Relaxed structures from a DFT study of Ga on Zr's site in ZrO2 (P21/c)

They can include metastable forms and reference structures, such as a clean host or a free molecule. Learned potentials proposed many of the starting structures, and made any amorphous part.

A periodic cell (GaO96Zr47, charge -1), relaxed in HSE06:
144
Lattice="-4.2653 -10.3944 -5.2491 4.2653 -10.3944 5.2491 -11.1837 5.1972 5.2491" pbc="T T T"
Zr -3.376 -10.222 -3.75
O -4.934 -9.063 -2.765
O -4.472 -6.531 -2.499
O -4.499 -11.713 -2.447
O -2.59 -4.29 -1.85
O -2.598 -14.691 -1.838
O -7.754 -9.485 -1.838
O -2.605 -9.505 -1.839
Zr -6.059 -10.616 -1.509
Zr -6.027 -5.403 -1.522
Zr -3.81 -13.217 -1.095
Zr -8.951 -8.011 -1.097
Zr -3.799 -8.028 -1.113
O -2.106 -17.295 -0.784
O -7.265 -12.089 -0.771
O -2.103 -12.1 -0.784
O -12.394 -6.899 -0.785
O -7.244 -6.887 -0.785
O -2.102 -6.896 -0.793
O -0.244 -19.692 -0.2
O -0.224 -14.35 -0.123
O -5.379 -14.328 -0.12
O -10.512 -9.131 -0.126
O -5.374 -9.125 -0.125
O -0.235 -9.13 -0.132
O -0.227 -3.963 -0.122
O -10.528 -3.94 -0.124
O -5.348 -3.911 -0.134
O -4.933 -11.663 0.148
O -10.063 -6.466 0.121
O -4.916 -6.45 0.126
O -3.042 -13.9 0.789
O -8.187 -8.695 0.79
O -3.048 -8.696 0.785
O -13.38 -3.51 0.777
O -8.189 -3.503 0.783
O -3.019 -3.481 0.759
Zr -1.351 -17.996 1.093
Zr -6.504 -12.783 1.108
Zr -1.338 -12.776 1.104
Zr -11.642 -7.587 1.094
Zr -6.485 -7.569 1.101
Zr -1.342 -7.575 1.097
Zr -11.667 -2.387 1.084
Zr -6.484 -2.376 1.091
Zr -1.309 -2.339 1.095
Zr -4.242 -15.38 1.527
Zr 0.894 -15.382 1.522
Zr -9.4 -10.179 1.527
Zr -4.254 -10.175 1.53
Zr 0.898 -10.166 1.516
Zr -9.403 -4.98 1.524
Zr -4.236 -4.952 1.508
Zr 0.905 -4.972 1.518
Zr -4.25 0.218 1.527
O -2.533 -16.503 1.839
O -7.697 -11.296 1.842
O -2.548 -11.299 1.839
O -12.813 -6.096 1.844
O -7.693 -6.097 1.838
O -2.542 -6.088 1.829
O -7.696 -0.894 1.825
O -2.554 -0.898 1.86
O -5.812 -14.264 2.502
O -0.655 -14.253 2.497
O -10.964 -9.062 2.503
O -5.821 -9.06 2.503
O -0.679 -9.06 2.496
O -10.971 -3.861 2.495
O -5.815 -3.862 2.491
O -0.655 -3.856 2.506
O -5.819 1.34 2.498
O -5.361 -16.924 2.744
O -0.213 -11.719 2.745
O -0.219 -6.534 2.745
O -10.521 -1.326 2.743
O -5.37 -1.332 2.744
O -10.512 -11.72 2.75
O -5.37 -11.732 2.76
O -10.496 -6.533 2.751
O -5.364 -6.526 2.758
O -8.625 -14.685 3.402
O -3.478 -14.693 3.41
O -8.638 -9.498 3.416
O -3.49 -9.493 3.41
O 1.658 -9.481 3.39
O -8.638 -4.298 3.404
O -3.477 -4.279 3.393
O -8.645 0.915 3.4
Zr -6.938 -15.822 3.721
Zr -12.083 -10.627 3.722
Zr -6.946 -10.631 3.74
Zr -1.782 -10.613 3.724
Zr -12.084 -5.422 3.72
Zr -6.938 -5.423 3.727
Zr -1.781 -5.416 3.719
Zr -12.076 -0.22 3.726
Zr -6.954 -0.204 3.715
Zr -9.89 -13.272 4.136
Zr 0.542 -13.161 4.146
Zr 0.469 -8.034 4.137
Zr -9.844 -2.815 4.142
Zr -4.692 -13.217 4.153
Zr -9.838 -8.019 4.152
Zr -4.704 -8.021 4.157
Zr -4.699 -2.821 4.152
Zr -9.888 2.432 4.166
O -8.142 -1.694 4.446
O -8.155 -12.111 4.457
O -2.988 -12.092 4.461
O 2.259 -12.026 4.456
O -8.136 -6.899 4.466
O -2.996 -6.886 4.46
O -6.264 -9.141 5.132
O -1.118 -9.129 5.121
O -6.266 -3.941 5.112
O -10.966 -11.706 5.374
O -5.817 -11.672 5.377
O -0.647 -11.651 5.367
O -10.96 -6.471 5.369
O -5.817 -6.475 5.407
O -0.661 -6.458 5.372
O -10.953 -1.277 5.37
O -5.811 -1.266 5.371
O -10.805 3.765 5.556
O -9.091 -8.69 6.044
O -3.926 -8.7 6.025
O 1.207 -8.694 6.035
O -9.087 -3.488 6.014
O -3.94 -3.512 6.033
O -9.037 1.649 6.024
Zr -2.23 -7.571 6.343
Zr -7.379 -2.377 6.346
Zr -7.404 -7.545 6.394
Zr -5.141 -10.163 6.78
Zr -5.173 -4.983 6.803
O -8.583 -11.295 7.08
O -8.599 -6.069 7.072
O -3.45 -6.116 7.099
O -8.587 -0.915 7.096
O -6.708 -3.826 7.72
O -6.706 -9.032 7.756
O -6.33 -6.453 8.081
Ga -7.942 -5.351 8.86

A periodic cell (GaO96Zr47, charge -1), relaxed in DD-r2SCAN (20.6% exact exchange):
144
Lattice="-4.2734 -10.3983 -5.2344 4.2734 -10.3983 5.2344 -11.1317 5.1992 5.2344" pbc="T T T"
Zr -3.384 -10.23 -3.737
O -4.941 -9.065 -2.746
O -4.462 -6.536 -2.498
O -4.49 -11.719 -2.446
O -2.617 -14.722 -1.81
O -7.758 -9.513 -1.81
O -2.623 -9.531 -1.811
O -2.606 -4.311 -1.824
Zr -6.047 -10.616 -1.503
Zr -6.014 -5.401 -1.517
Zr -3.807 -13.217 -1.09
Zr -8.932 -8.009 -1.092
Zr -3.796 -8.025 -1.107
O -2.086 -17.326 -0.801
O -7.233 -12.117 -0.785
O -2.085 -12.128 -0.801
O -12.346 -6.925 -0.802
O -7.21 -6.913 -0.801
O -2.084 -6.921 -0.809
O -0.257 -19.698 -0.188
O -0.232 -14.356 -0.116
O -5.373 -14.336 -0.112
O -10.491 -9.137 -0.118
O -5.368 -9.131 -0.115
O -0.244 -9.135 -0.124
O -0.235 -3.963 -0.114
O -10.507 -3.944 -0.116
O -5.341 -3.914 -0.126
O -4.913 -11.666 0.142
O -10.028 -6.465 0.115
O -4.895 -6.451 0.12
O -3.048 -13.882 0.808
O -8.179 -8.676 0.81
O -3.055 -8.675 0.805
O -13.359 -3.487 0.798
O -8.18 -3.482 0.802
O -3.022 -3.458 0.773
Zr -1.34 -18.012 1.089
Zr -6.482 -12.794 1.107
Zr -1.329 -12.786 1.101
Zr -11.604 -7.595 1.092
Zr -6.462 -7.577 1.099
Zr -1.334 -7.583 1.094
Zr -11.63 -2.393 1.082
Zr -6.46 -2.383 1.089
Zr -1.299 -2.34 1.089
Zr -4.225 -15.392 1.523
Zr 0.895 -15.392 1.518
Zr -9.37 -10.189 1.524
Zr -4.239 -10.184 1.528
Zr 0.9 -10.175 1.514
Zr -9.373 -4.987 1.521
Zr -4.22 -4.958 1.505
Zr 0.905 -4.979 1.515
Zr -4.234 0.213 1.524
O -2.502 -16.489 1.814
O -7.652 -11.278 1.819
O -2.518 -11.28 1.815
O -12.755 -6.075 1.82
O -7.649 -6.076 1.815
O -2.511 -6.066 1.804
O -7.652 -0.873 1.801
O -2.526 -0.878 1.839
O -5.794 -14.269 2.503
O -0.651 -14.255 2.498
O -10.932 -9.066 2.503
O -5.804 -9.061 2.505
O -0.675 -9.061 2.497
O -10.939 -3.861 2.495
O -5.798 -3.862 2.494
O -0.652 -3.854 2.504
O -5.801 1.342 2.498
O -5.33 -16.933 2.731
O -10.466 -11.733 2.737
O -5.338 -11.739 2.747
O -0.195 -11.725 2.731
O -10.45 -6.539 2.738
O -5.331 -6.53 2.744
O -0.201 -6.539 2.732
O -10.475 -1.329 2.73
O -5.338 -1.335 2.732
O -8.606 -14.713 3.414
O -3.472 -14.722 3.421
O -8.62 -9.527 3.429
O -3.485 -9.52 3.422
O 1.654 -9.505 3.399
O -8.618 -4.324 3.417
O -3.471 -4.301 3.403
O -8.625 0.891 3.411
Zr -6.903 -15.823 3.711
Zr -12.034 -10.627 3.712
Zr -6.912 -10.63 3.731
Zr -1.763 -10.612 3.714
Zr -12.036 -5.419 3.711
Zr -6.903 -5.42 3.718
Zr -1.761 -5.413 3.709
Zr -12.026 -0.214 3.716
Zr -6.919 -0.201 3.707
Zr -9.851 -13.273 4.129
Zr -4.666 -13.218 4.142
Zr 0.559 -13.157 4.134
Zr -9.797 -8.016 4.142
Zr -4.678 -8.018 4.147
Zr 0.482 -8.033 4.126
Zr -9.803 -2.811 4.131
Zr -4.673 -2.817 4.144
Zr -9.844 2.436 4.153
O -8.101 -12.139 4.427
O -2.947 -12.12 4.43
O 2.287 -12.037 4.421
O -8.079 -6.925 4.435
O -2.956 -6.911 4.428
O -8.085 -1.719 4.416
O -6.237 -9.146 5.126
O -1.103 -9.135 5.113
O -6.238 -3.945 5.11
O -0.618 -11.654 5.347
O -10.902 -6.47 5.349
O -10.896 -1.273 5.349
O -10.908 -11.705 5.353
O -5.774 -11.674 5.356
O -5.773 -6.476 5.386
O -0.631 -6.459 5.351
O -5.768 -1.265 5.352
O -10.747 3.774 5.53
O -9.061 -8.668 6.049
O -3.909 -8.681 6.028
O 1.208 -8.675 6.039
O -9.058 -3.465 6.018
O -3.925 -3.492 6.04
O -9.003 1.67 6.027
Zr -2.198 -7.579 6.326
Zr -7.335 -2.387 6.331
Zr -7.358 -7.553 6.378
Zr -5.102 -10.174 6.762
Zr -5.138 -4.993 6.789
O -8.515 -11.274 7.041
O -8.527 -6.045 7.034
O -3.399 -6.096 7.062
O -8.52 -0.894 7.058
O -6.665 -9.035 7.741
O -6.684 -3.84 7.717
O -6.276 -6.459 8.053
Ga -7.881 -5.339 8.824

A periodic cell (GaO96Zr47, charge -1), relaxed in r2SCAN:
144
Lattice="-4.2817 -10.4501 -5.2588 4.2817 -10.4501 5.2588 -11.1779 5.2251 5.2588" pbc="T T T"
Zr -3.393 -10.277 -3.757
O -4.958 -9.109 -2.76
O -4.499 -11.778 -2.457
O -4.471 -6.569 -2.508
O -2.624 -14.799 -1.813
O -7.783 -9.563 -1.814
O -2.63 -9.581 -1.815
O -2.613 -4.337 -1.828
Zr -6.065 -10.673 -1.508
Zr -6.032 -5.432 -1.521
Zr -3.821 -13.288 -1.098
Zr -8.964 -8.053 -1.1
Zr -3.81 -8.07 -1.115
O -2.092 -17.416 -0.809
O -7.258 -12.18 -0.793
O -2.091 -12.192 -0.81
O -12.389 -6.963 -0.81
O -7.235 -6.95 -0.809
O -2.09 -6.958 -0.818
O -0.258 -19.797 -0.189
O -5.395 -14.408 -0.114
O -0.237 -14.428 -0.117
O -10.531 -9.183 -0.12
O -5.39 -9.177 -0.118
O -0.248 -9.181 -0.126
O -10.548 -3.964 -0.118
O -0.238 -3.984 -0.116
O -5.364 -3.934 -0.128
O -4.927 -11.723 0.143
O -10.06 -6.497 0.117
O -4.909 -6.482 0.122
O -3.06 -13.948 0.817
O -8.21 -8.716 0.818
O -3.067 -8.715 0.813
O -13.407 -3.501 0.807
O -8.211 -3.496 0.811
O -3.034 -3.473 0.782
Zr -1.344 -18.095 1.097
Zr -6.504 -12.853 1.114
Zr -1.334 -12.846 1.109
Zr -11.644 -7.629 1.099
Zr -6.485 -7.61 1.107
Zr -1.338 -7.615 1.102
Zr -11.67 -2.4 1.09
Zr -6.483 -2.391 1.096
Zr -1.304 -2.347 1.096
Zr -4.245 -15.464 1.528
Zr 0.894 -15.465 1.523
Zr -9.407 -10.235 1.528
Zr -4.258 -10.23 1.533
Zr 0.896 -10.221 1.517
Zr -9.41 -5.007 1.526
Zr -4.239 -4.978 1.51
Zr 0.904 -4.999 1.521
Zr -4.254 0.219 1.529
O -2.513 -16.567 1.818
O -7.681 -11.331 1.823
O -2.53 -11.333 1.818
O -12.802 -6.101 1.823
O -7.678 -6.103 1.819
O -2.523 -6.093 1.808
O -7.681 -0.874 1.805
O -2.536 -0.879 1.843
O -5.821 -14.339 2.513
O -0.659 -14.325 2.509
O -10.977 -9.111 2.514
O -5.831 -9.106 2.516
O -0.684 -9.105 2.507
O -10.984 -3.88 2.506
O -5.825 -3.88 2.504
O -0.66 -3.872 2.514
O -5.828 1.35 2.509
O -5.349 -17.017 2.745
O -0.197 -11.784 2.745
O -0.202 -6.573 2.746
O -10.512 -1.337 2.744
O -5.357 -1.343 2.746
O -10.503 -11.793 2.75
O -5.357 -11.799 2.761
O -10.488 -6.573 2.752
O -5.35 -6.563 2.758
O -8.642 -14.79 3.434
O -3.489 -14.798 3.442
O -8.655 -9.577 3.449
O -3.502 -9.57 3.442
O 1.652 -9.557 3.419
O -8.653 -4.349 3.437
O -3.488 -4.326 3.423
O -8.66 0.892 3.433
Zr -6.931 -15.906 3.731
Zr -12.079 -10.685 3.732
Zr -1.772 -10.67 3.734
Zr -12.082 -5.451 3.73
Zr -6.931 -5.452 3.738
Zr -1.77 -5.444 3.728
Zr -12.072 -0.22 3.736
Zr -6.947 -0.206 3.726
Zr -6.939 -10.687 3.751
Zr -9.892 -13.342 4.147
Zr 0.476 -8.078 4.144
Zr -9.845 -2.83 4.148
Zr -4.689 -13.288 4.159
Zr 0.554 -13.228 4.151
Zr -9.839 -8.062 4.158
Zr -4.702 -8.063 4.164
Zr -4.697 -2.836 4.161
Zr -9.888 2.445 4.171
O -8.134 -12.202 4.443
O -2.964 -12.183 4.445
O 2.287 -12.103 4.439
O -2.972 -6.948 4.445
O -8.119 -1.731 4.432
O -8.114 -6.963 4.451
O -6.268 -9.192 5.149
O -1.117 -9.181 5.136
O -6.27 -3.965 5.133
O -10.949 -11.762 5.379
O -5.797 -11.731 5.383
O -0.625 -11.711 5.373
O -10.945 -6.502 5.374
O -5.797 -6.508 5.413
O -0.637 -6.49 5.378
O -10.938 -1.279 5.375
O -5.793 -1.27 5.378
O -10.791 3.794 5.554
O -9.102 -8.708 6.082
O -3.931 -8.721 6.061
O 1.206 -8.716 6.071
O -9.099 -3.48 6.051
O -3.947 -3.505 6.072
O -9.044 1.683 6.062
Zr -7.391 -7.587 6.408
Zr -2.212 -7.612 6.358
Zr -7.368 -2.393 6.362
Zr -5.131 -10.219 6.791
Zr -5.166 -5.013 6.817
O -8.554 -11.327 7.069
O -8.568 -6.072 7.062
O -3.421 -6.123 7.09
O -8.559 -0.895 7.086
O -6.702 -9.078 7.776
O -6.722 -3.859 7.752
O -6.307 -6.491 8.092
Ga -7.918 -5.368 8.866

A periodic cell (GaO192Zr95, charge -1), relaxed in r2SCAN:
288
Lattice="12.0494 0 -10.5175 -14.5882 -5.2251 -5.2588 -8.5635 10.4501 -10.5175" pbc="T T T"
Zr -10.201 5.451 -24.767
O -6.619 6.57 -23.79
O -11.297 3.883 -23.544
O -9.449 6.108 -22.852
O -4.286 6.119 -22.866
Zr -12.872 5.006 -22.551
Zr -7.719 5.006 -22.567
Zr -5.485 7.617 -22.138
O -8.906 3.487 -21.852
O -7.058 1.251 -21.154
O -7.06 6.492 -21.157
O -1.91 6.493 -21.148
O -11.733 3.954 -20.914
O -6.582 3.952 -20.919
O -1.436 9.179 -20.894
O -9.882 1.73 -20.223
O -4.737 1.733 -20.223
O -9.878 6.952 -20.228
O -4.733 6.953 -20.222
O 0.42 6.96 -20.213
Zr -13.307 2.835 -19.929
Zr -8.161 2.834 -19.931
Zr -3.01 2.831 -19.936
Zr -3.007 8.057 -19.922
Zr 2.15 8.06 -19.931
Zr -5.929 0.206 -19.515
Zr -5.925 5.443 -19.507
Zr -0.769 5.443 -19.506
Zr -16.222 5.452 -19.506
Zr -11.078 5.461 -19.497
O -9.35 4.347 -19.222
O -4.196 4.346 -19.22
O -14.489 4.358 -19.225
O 0.963 9.576 -19.215
O -7.499 1.34 -18.529
O -2.35 1.343 -18.524
O -12.648 6.599 -18.516
O -7.496 6.571 -18.525
O -2.344 6.566 -18.518
O 2.808 6.571 -18.521
O -7.015 -1.351 -18.293
O -17.315 3.888 -18.284
O -12.169 3.883 -18.285
O -7.024 3.881 -18.29
O -1.867 3.878 -18.289
O -1.866 9.104 -18.278
O -10.316 0.87 -17.6
O -5.176 0.871 -17.596
O -0.021 0.874 -17.595
O -15.454 6.115 -17.596
O -10.326 6.114 -17.596
O -5.168 6.1 -17.591
O -0.017 6.096 -17.585
O 5.135 6.1 -17.592
Zr -8.59 -0.232 -17.309
Zr -3.445 -0.222 -17.304
Zr -18.879 5.032 -17.3
Zr -13.736 5.004 -17.295
Zr -8.615 5.017 -17.304
Zr -3.441 5.002 -17.301
Zr 1.718 5 -17.301
Zr -11.509 2.384 -16.879
Zr -6.362 2.393 -16.884
Zr -1.204 2.389 -16.882
Zr -6.355 7.618 -16.878
Zr -1.201 7.615 -16.874
Zr 3.95 7.618 -16.879
Zr -11.554 7.671 -16.862
O -4.627 -1.74 -16.592
O -14.929 3.488 -16.593
O -9.785 3.485 -16.591
O -4.628 3.484 -16.594
O 0.522 3.487 -16.593
O -4.624 8.712 -16.589
O 0.529 8.709 -16.59
O -2.776 -3.952 -15.89
O -13.089 1.261 -15.893
O -7.931 1.263 -15.901
O -2.782 1.267 -15.894
O 2.366 1.27 -15.898
O -13.08 6.464 -15.889
O -7.917 6.49 -15.896
O -2.778 6.491 -15.89
O 2.376 6.493 -15.892
O -7.454 -1.272 -15.663
O -2.302 -1.269 -15.654
O -12.599 3.938 -15.655
O -17.75 3.971 -15.66
O -7.457 3.954 -15.66
O -2.301 3.955 -15.66
O 2.849 3.959 -15.66
O -7.442 9.178 -15.659
O -2.298 9.182 -15.654
O -5.604 -3.49 -14.96
O -0.442 -3.492 -14.968
O -15.914 1.742 -14.958
O -10.755 1.719 -14.97
O -5.607 1.738 -14.963
O -0.454 1.734 -14.964
O 4.692 1.734 -14.97
O -10.708 6.907 -14.971
O -15.88 6.983 -14.991
O -5.6 6.966 -14.958
O -0.451 6.963 -14.955
Zr -9.028 -2.393 -14.676
Zr -3.879 -2.393 -14.67
Zr 1.288 -2.393 -14.686
Zr -19.329 2.844 -14.675
Zr -14.18 2.832 -14.67
Zr -9.031 2.83 -14.676
Zr -3.877 2.831 -14.673
Zr 1.281 2.829 -14.678
Zr 6.427 2.798 -14.688
Zr -9.029 8.049 -14.675
Zr -3.875 8.064 -14.667
Zr -6.794 0.218 -14.256
Zr 3.519 0.219 -14.251
Zr -6.79 5.444 -14.253
Zr 3.52 5.437 -14.253
Zr -17.08 5.473 -14.27
Zr -11.938 5.45 -14.256
Zr -11.954 0.214 -14.248
Zr -1.639 0.219 -14.248
Zr -1.639 5.444 -14.248
O -10.224 -0.885 -13.959
O -5.064 -0.875 -13.963
O 0.088 -0.881 -13.961
O 0.089 4.348 -13.963
O 5.247 4.325 -13.967
O -20.523 4.353 -13.961
O -15.362 4.362 -13.971
O -5.056 4.356 -13.97
O -5.05 9.588 -13.962
O -10.222 4.325 -13.948
O -3.218 -3.881 -13.26
O -13.525 1.341 -13.264
O -8.369 1.341 -13.271
O -3.218 1.343 -13.264
O 1.934 1.342 -13.266
O 7.092 1.337 -13.279
O -13.504 6.577 -13.26
O -8.359 6.565 -13.261
O -3.21 6.574 -13.262
O 1.941 6.566 -13.263
O -13.052 -1.35 -13.027
O -7.889 -1.345 -13.035
O -2.742 -1.343 -13.015
O 2.416 -1.346 -13.032
O -18.19 3.889 -13.034
O -13.046 3.878 -13.026
O -7.884 3.882 -13.035
O -2.734 3.879 -13.031
O 2.417 3.879 -13.03
O -7.868 9.105 -13.022
O -6.043 -4.354 -12.323
O -16.351 0.876 -12.332
O -11.196 0.876 -12.336
O -6.045 0.87 -12.335
O -0.887 0.876 -12.336
O 4.261 0.886 -12.334
O 9.422 0.868 -12.33
O -11.186 6.104 -12.33
O -6.033 6.103 -12.333
O -0.888 6.098 -12.328
Zr -14.613 5.011 -12.05
Zr -14.638 -0.24 -12.038
Zr -9.469 -0.224 -12.047
Zr -4.32 -0.224 -12.034
Zr 0.838 -0.225 -12.047
Zr 5.986 -0.219 -12.03
Zr -9.464 5.005 -12.045
Zr -4.308 5.005 -12.045
Zr 0.838 4.998 -12.043
Zr -7.225 -2.83 -11.618
Zr -2.085 -2.837 -11.609
Zr -17.537 2.394 -11.624
Zr -12.387 2.387 -11.62
Zr -7.227 2.395 -11.628
Zr -2.081 2.383 -11.614
Zr 3.072 2.391 -11.619
Zr 8.239 2.378 -11.635
Zr -12.383 7.616 -11.615
Zr -7.215 7.623 -11.619
Zr -2.071 7.621 -11.618
O -5.496 3.487 -11.352
O -10.661 -1.735 -11.331
O -5.5 -1.738 -11.329
O -0.355 -1.73 -11.325
O 4.796 -1.729 -11.313
O -15.808 3.493 -11.338
O -10.661 3.491 -11.328
O -0.351 3.482 -11.332
O 4.801 3.49 -11.328
O -10.651 8.712 -11.326
O -5.486 8.726 -11.333
O -8.805 -3.957 -10.637
O -3.653 -3.96 -10.626
O -13.964 1.261 -10.635
O -8.814 1.273 -10.646
O -3.66 1.262 -10.637
O 1.498 1.265 -10.634
O 6.659 1.271 -10.637
O -8.799 6.499 -10.633
O -3.649 6.498 -10.634
O -13.493 -1.278 -10.398
O -8.332 -1.269 -10.41
O -3.182 -1.28 -10.362
O 1.978 -1.27 -10.4
O -13.481 3.955 -10.4
O -8.329 3.962 -10.407
O -3.173 3.958 -10.403
O 1.974 3.95 -10.398
O -8.322 9.185 -10.397
O -11.629 -3.49 -9.704
O -6.488 -3.471 -9.694
O -11.636 1.733 -9.703
O -1.336 1.727 -9.7
O 3.832 1.73 -9.705
O -6.493 1.762 -9.717
O -6.471 6.972 -9.7
Zr -15.082 -2.406 -9.428
Zr -9.899 -2.393 -9.412
Zr -4.773 -2.356 -9.366
Zr 0.398 -2.386 -9.412
Zr -9.905 2.835 -9.42
Zr -4.754 2.833 -9.414
Zr 0.389 2.822 -9.412
Zr -12.825 0.213 -8.993
Zr -7.669 0.231 -9.001
Zr -2.554 0.214 -8.956
Zr 2.641 0.22 -8.99
Zr 7.799 0.219 -8.986
Zr -2.518 5.444 -8.989
Zr -7.664 5.45 -8.994
O -16.249 -0.88 -8.705
O -11.095 -0.881 -8.703
O -0.807 -0.895 -8.687
O 4.367 -0.881 -8.694
O -5.95 -0.837 -8.721
O -11.092 4.347 -8.7
O -0.787 4.35 -8.706
O -5.936 4.361 -8.712
O -9.219 -3.867 -8.007
O -9.25 1.348 -8.011
O 1.066 1.339 -8.007
O 6.22 1.342 -8.006
O -4.11 1.372 -8.022
O -4.088 6.577 -8.005
O -13.923 -1.345 -7.771
O -8.759 -1.329 -7.778
O 1.544 -1.343 -7.773
O -8.76 3.882 -7.778
O -3.611 3.888 -7.771
O -3.692 -1.263 -7.684
O -12.057 -4.339 -7.075
O -6.914 0.89 -7.098
O -1.749 0.885 -7.081
O 3.393 0.876 -7.073
Ga -5.304 -0.14 -6.911
Zr -10.334 -0.219 -6.788
Zr -0.036 -0.229 -6.785
Zr 5.124 -0.22 -6.78
Zr -5.184 4.996 -6.788
Zr -13.253 -2.83 -6.364
Zr -8.006 -2.771 -6.366
Zr -2.997 2.335 -6.371
Zr -8.086 2.373 -6.378
Zr 2.202 2.389 -6.358
O -11.528 -1.727 -6.072
O -6.271 -1.653 -6.082
O -1.209 -1.74 -6.069
O -6.369 3.482 -6.082
O -1.239 3.474 -6.077
O -9.645 -3.931 -5.386
O -4.541 1.106 -5.446
O 0.626 1.262 -5.373
O -9.187 -1.259 -5.148
O -4.053 3.917 -5.142
O -3.892 -1.43 -4.963
O -2.23 1.727 -4.451
Zr -5.583 -2.347 -4.163
Zr -3.391 0.172 -3.756
Zr 1.771 0.217 -3.73
O -6.816 -0.876 -3.42
O -1.619 -0.874 -3.434
O 0.195 1.343 -2.746
O -4.498 -1.328 -2.458
Zr -0.9 -0.221 -1.527
